Relaxed structures: Fm-3m Cu(100) on C2/c CaAl4O7(100)

15 cells of Cu(100) on 2 of CaAl4O7(100), with [035] along [01-1]; the film is strained by +1.6% and −0.7% in the plane and −0.5% along its normal. The learned potential PET-MAD placed the film on the substrate, for up to three pairs of terminations. DFT then relaxed up to 6 Å on each side of the interface, with the rest of the substrate held and the rest of the film rigid, and the same atoms of each slab alone.

The interface (Al48Ca12Cu105O84), relaxed in r2SCAN+rVV10:
249
Lattice="5.441 8.8619 0 -5.441 8.8619 0 0 0 43.2" pbc="T T F"
O -2.247 8.642 6.802
O 3.194 8.642 6.802
Ca -1.383 6.538 7.216
Ca -1.383 15.4 7.216
O -2.438 4.479 7.622
O -2.438 13.341 7.622
O -0.465 2.255 7.687
O -0.465 11.117 7.687
O 0.117 5.064 7.853
Al -1.223 9.635 7.873
Al 4.218 9.635 7.873
O 0.117 13.926 7.853
Al -3.555 8.493 8.063
Al 1.886 8.493 8.063
Al -0.992 3.763 8.274
Al -0.992 12.625 8.274
Al 1.705 5.212 8.479
O -3.212 6.866 8.491
O 2.229 6.866 8.491
O 0.091 8.486 8.521
Al 1.705 14.074 8.479
O 0.091 17.347 8.521
O -2.658 9.737 8.959
O 2.783 9.737 8.959
O -1.191 3.864 10.114
O -1.191 12.726 10.114
O 1.527 4.707 10.166
O 1.527 13.569 10.166
Al 0.106 8.076 10.409
Al 0.106 16.938 10.409
Al -2.609 9.658 10.695
Al 2.832 9.658 10.695
O -0.55 6.548 10.912
O -0.55 15.41 10.912
Al -0.035 4.893 11.02
Al -0.035 13.755 11.02
O -3.755 8.389 11.096
O 1.686 8.389 11.096
O -0.977 9.252 11.129
O 4.464 9.252 11.129
Al -2.703 12.707 11.093
Al 2.738 12.707 11.093
O -3.179 11.099 11.412
O 2.262 11.099 11.412
Ca 0.403 1.705 12.547
O 0.403 4.14 12.547
O -2.318 4.722 12.547
Ca -2.318 7.157 12.547
Ca 3.123 7.157 12.547
Ca 0.403 10.567 12.547
O 0.403 13.002 12.547
O -2.318 13.584 12.547
O -1.325 2.263 14.007
Al -1.837 3.909 14.024
Al 0.884 4.953 14.024
O -4.046 6.599 14.007
O 1.395 6.599 14.007
O -0.899 8.396 13.958
O 4.542 8.396 13.958
O -3.619 9.328 13.958
O 1.822 9.328 13.958
O -1.325 11.125 14.007
Al -1.837 12.771 14.024
Al 0.884 13.815 14.024
Al -4.726 8.095 14.553
Al 0.715 8.095 14.553
Al -2.005 9.628 14.553
Al 3.436 9.628 14.553
O 2.036 3.926 14.916
O -0.685 4.936 14.916
O 2.036 12.788 14.916
O -0.684 13.798 14.916
O -4.833 8.357 16.321
O 0.608 8.357 16.321
O -2.112 9.367 16.321
O 3.329 9.367 16.321
Al 1.929 3.664 16.684
Al -0.791 5.197 16.684
Al 1.929 12.526 16.684
Al -0.792 14.059 16.684
O 1.249 2.168 17.23
O -1.471 6.694 17.23
O 3.969 6.694 17.23
Al -0.96 8.34 17.212
Al 4.481 8.34 17.212
Al -3.681 9.384 17.212
Al 1.76 9.384 17.212
O 1.249 11.03 17.23
O -1.898 3.965 17.278
O 0.822 4.897 17.278
O -1.898 12.827 17.278
O 0.822 13.759 17.278
Ca -0.479 2.726 18.69
Ca -3.199 6.136 18.69
Ca 2.242 6.136 18.69
O -3.199 8.571 18.69
O 2.242 8.571 18.69
O -0.479 9.153 18.69
O 4.962 9.153 18.69
Ca -0.479 11.588 18.69
O -2.294 11.055 19.888
O 3.196 11.042 19.981
O 0.975 4.061 20.101
O -1.715 4.911 20.055
Al 2.631 9.437 20.148
Al -2.83 9.455 20.142
O 0.984 12.877 20.11
O -1.709 13.749 20.077
Al -0.062 8.422 20.227
Al -0.071 17.23 20.203
O 0.503 6.784 20.357
O 0.523 15.598 20.367
Al -2.843 12.518 20.595
Al 2.62 12.533 20.617
Al -0.159 5.228 20.769
Al -0.149 14.04 20.79
O 3.767 8.417 21.004
O -1.63 8.567 21.071
O -4.388 9.482 21.055
O 1.104 9.47 21.133
O -2.795 12.396 22.349
O 2.691 12.579 22.367
O -0.113 4.823 22.566
O -0.118 13.6 22.59
Al 3.627 7.917 22.7
O 3.164 6.264 22.807
O -2.176 6.459 22.848
Al -1.795 8.142 22.789
Al -4.606 9.58 22.862
Al 0.994 9.553 22.959
Al 1.088 3.648 23.232
O -0.249 17.146 23.236
Al 1.178 12.583 23.311
O -0.241 8.439 23.432
O 0.268 2.192 23.525
Al -1.797 4.874 23.457
O -3.15 8.914 23.509
Al -1.85 13.554 23.457
O 2.398 8.75 23.574
Ca 1.095 6.658 23.717
Ca 1.185 15.601 23.652
O 0.698 11.031 23.769
O 1.955 4.603 24.436
O 2.03 13.593 24.474
Cu -0.519 1.919 25.807
Cu 2.96 8.971 25.836
Cu 1.127 10.82 25.871
Cu 3.142 12.579 25.949
Cu -0.592 8.94 25.999
Cu -4.137 8.98 26.036
Cu -2.364 10.784 26.039
Cu -0.701 12.655 25.962
Cu 1.234 3.722 26.092
Cu -0.596 5.498 26.065
Cu 3.071 5.578 26.065
Cu -0.579 16.133 26.083
Cu -2.372 7.218 26.16
Cu 1.175 14.344 26.163
Cu 1.202 7.254 26.345
Cu 3.044 10.784 27.603
Cu -0.589 3.648 27.733
Cu 4.841 9.095 27.682
Cu -4.212 10.792 27.732
Cu -0.581 10.813 27.718
Cu -2.408 5.431 27.838
Cu -4.216 7.269 27.805
Cu 3.08 7.312 27.809
Cu -2.376 9.049 27.792
Cu 1.229 9.14 27.761
Cu 1.234 12.5 27.756
Cu -2.403 12.558 27.802
Cu -0.598 14.335 27.815
Cu 1.238 5.44 27.872
Cu -0.62 7.254 27.867
Cu -0.595 1.924 29.546
Cu -4.224 9.049 29.544
Cu 3.052 9.067 29.54
Cu 3.051 12.522 29.543
Cu 1.217 3.672 29.569
Cu -0.59 5.454 29.568
Cu 3.057 5.486 29.572
Cu -2.414 7.263 29.58
Cu 1.236 7.289 29.555
Cu -0.579 9.054 29.57
Cu -2.394 10.795 29.566
Cu 1.237 10.805 29.573
Cu -0.583 12.548 29.552
Cu 1.217 14.322 29.555
Cu -0.579 16.153 29.558
Cu -0.585 3.71 31.341
Cu -2.398 5.482 31.341
Cu 1.229 5.482 31.341
Cu -4.212 7.255 31.341
Cu -0.585 7.255 31.341
Cu 3.042 7.255 31.341
Cu -2.398 9.027 31.341
Cu 1.229 9.027 31.341
Cu 4.856 9.027 31.341
Cu -4.212 10.799 31.341
Cu -0.585 10.799 31.341
Cu 3.042 10.799 31.341
Cu -2.398 12.572 31.341
Cu 1.229 12.572 31.341
Cu -0.585 14.344 31.341
Cu -0.585 1.938 33.084
Cu 1.229 3.711 33.084
Cu -0.585 5.483 33.084
Cu 3.042 5.483 33.084
Cu -2.398 7.255 33.084
Cu 1.229 7.255 33.084
Cu -4.212 9.028 33.084
Cu -0.585 9.028 33.084
Cu 3.042 9.028 33.084
Cu -2.398 10.8 33.084
Cu 1.229 10.8 33.084
Cu -0.585 12.572 33.084
Cu 3.042 12.572 33.084
Cu 1.229 14.345 33.084
Cu -0.585 16.117 33.084
Cu -0.588 3.709 34.853
Cu -2.401 5.482 34.853
Cu 1.226 5.482 34.853
Cu -4.215 7.254 34.853
Cu -0.588 7.254 34.853
Cu 3.04 7.254 34.853
Cu -2.401 9.027 34.853
Cu 1.226 9.027 34.853
Cu 4.853 9.027 34.853
Cu -4.215 10.799 34.853
Cu -0.588 10.799 34.853
Cu 3.04 10.799 34.853
Cu -2.401 12.571 34.853
Cu 1.226 12.571 34.853
Cu -0.588 14.344 34.853
Cu -0.588 1.936 36.56
Cu 1.226 3.709 36.56
Cu -0.588 5.481 36.56
Cu 3.039 5.481 36.56
Cu -2.402 7.253 36.56
Cu 1.226 7.253 36.56
Cu -4.215 9.026 36.56
Cu -0.588 9.026 36.56
Cu 3.039 9.026 36.56
Cu -2.402 10.798 36.56
Cu 1.226 10.798 36.56
Cu -0.588 12.571 36.56
Cu 3.039 12.571 36.56
Cu 1.226 14.343 36.56
Cu -0.588 16.115 36.56

The strained slab of Fm-3m Cu(100) alone (Cu105), relaxed in r2SCAN+rVV10:
105
Lattice="5.441 8.8619 0 -5.441 8.8619 0 0 0 24" pbc="T T F"
Cu -0.566 1.939 6.719
Cu 1.247 3.712 6.719
Cu -0.566 5.484 6.72
Cu 3.061 5.484 6.72
Cu -2.38 7.256 6.719
Cu 1.247 7.256 6.719
Cu -4.194 9.029 6.719
Cu -0.566 9.029 6.719
Cu 3.061 9.029 6.719
Cu -2.38 10.802 6.719
Cu 1.248 10.802 6.719
Cu -0.566 12.574 6.719
Cu 3.061 12.574 6.72
Cu 1.248 14.346 6.72
Cu -0.566 16.118 6.719
Cu -0.566 3.712 8.439
Cu -2.38 5.484 8.439
Cu 1.248 5.484 8.439
Cu -4.193 7.257 8.439
Cu -0.566 7.257 8.439
Cu 3.061 7.257 8.439
Cu -2.38 9.029 8.438
Cu 1.248 9.029 8.438
Cu 4.875 9.029 8.439
Cu -4.193 10.801 8.438
Cu -0.566 10.801 8.438
Cu 3.061 10.801 8.439
Cu -2.38 12.574 8.439
Cu 1.248 12.574 8.439
Cu -0.566 14.346 8.439
Cu -0.566 1.939 10.221
Cu 1.248 3.712 10.221
Cu -0.566 5.484 10.221
Cu 3.062 5.484 10.221
Cu -2.379 7.257 10.221
Cu 1.248 7.257 10.221
Cu -4.193 9.029 10.221
Cu -0.566 9.029 10.221
Cu 3.062 9.029 10.221
Cu -2.38 10.801 10.22
Cu 1.248 10.801 10.22
Cu -0.566 12.574 10.221
Cu 3.061 12.574 10.221
Cu 1.248 14.346 10.221
Cu -0.566 16.119 10.221
Cu -0.565 3.712 12.001
Cu -2.379 5.484 12.001
Cu 1.248 5.484 12.001
Cu -4.193 7.257 12.001
Cu -0.566 7.257 12.001
Cu 3.062 7.257 12.001
Cu -2.379 9.029 12.001
Cu 1.248 9.029 12.001
Cu 4.875 9.029 12.001
Cu -4.193 10.801 12.001
Cu -0.566 10.801 12.001
Cu 3.062 10.801 12.001
Cu -2.379 12.574 12.001
Cu 1.248 12.574 12.001
Cu -0.566 14.346 12.001
Cu -0.565 1.94 13.744
Cu 1.248 3.713 13.744
Cu -0.566 5.485 13.744
Cu 3.062 5.485 13.744
Cu -2.379 7.257 13.744
Cu 1.248 7.257 13.744
Cu -4.193 9.03 13.744
Cu -0.566 9.03 13.744
Cu 3.062 9.03 13.744
Cu -2.379 10.802 13.744
Cu 1.248 10.802 13.744
Cu -0.566 12.575 13.744
Cu 3.062 12.575 13.744
Cu 1.248 14.347 13.744
Cu -0.566 16.119 13.744
Cu -0.568 3.712 15.513
Cu -2.382 5.484 15.513
Cu 1.245 5.484 15.513
Cu -4.196 7.256 15.513
Cu -0.568 7.256 15.513
Cu 3.059 7.256 15.513
Cu -2.382 9.029 15.513
Cu 1.245 9.029 15.513
Cu 4.873 9.029 15.513
Cu -4.196 10.801 15.513
Cu -0.568 10.801 15.513
Cu 3.059 10.801 15.513
Cu -2.382 12.573 15.513
Cu 1.245 12.573 15.513
Cu -0.568 14.346 15.513
Cu -0.569 1.938 17.22
Cu 1.245 3.711 17.22
Cu -0.569 5.483 17.22
Cu 3.059 5.483 17.22
Cu -2.382 7.256 17.22
Cu 1.245 7.256 17.22
Cu -4.196 9.028 17.22
Cu -0.569 9.028 17.22
Cu 3.059 9.028 17.22
Cu -2.382 10.8 17.22
Cu 1.245 10.8 17.22
Cu -0.569 12.573 17.22
Cu 3.059 12.573 17.22
Cu 1.245 14.345 17.22
Cu -0.569 16.117 17.22
